Relaxed crystal structures

SnVO4 (I41md), relaxed in r2SCAN+U:
{"group": "I4_1md", "cell": {"a": 6.512, "c": 6.205}, "sites": [["Sn", "4a", 0, 0, 0], ["V", "4a", 0, 0, 0.4978], ["O", "8b", 0, 0.1907, 0.2625], ["O", "8b", 0, 0.2027, 0.742]]}

NiV2O6 (C2/m), relaxed in r2SCAN+U:
{"group": "C2/m", "cell": {"a": 9.295, "b": 3.416, "c": 6.717, "beta": 111.35}, "sites": [["Ni", "2a", 0, 0, 0], ["V", "4i", 0.8043, 0, 0.3371], ["O", "4i", 0.649, 0, 0.1104], ["O", "4i", 0.9586, 0, 0.2682], ["O", "4i", 0.6899, 0, 0.5629]]}
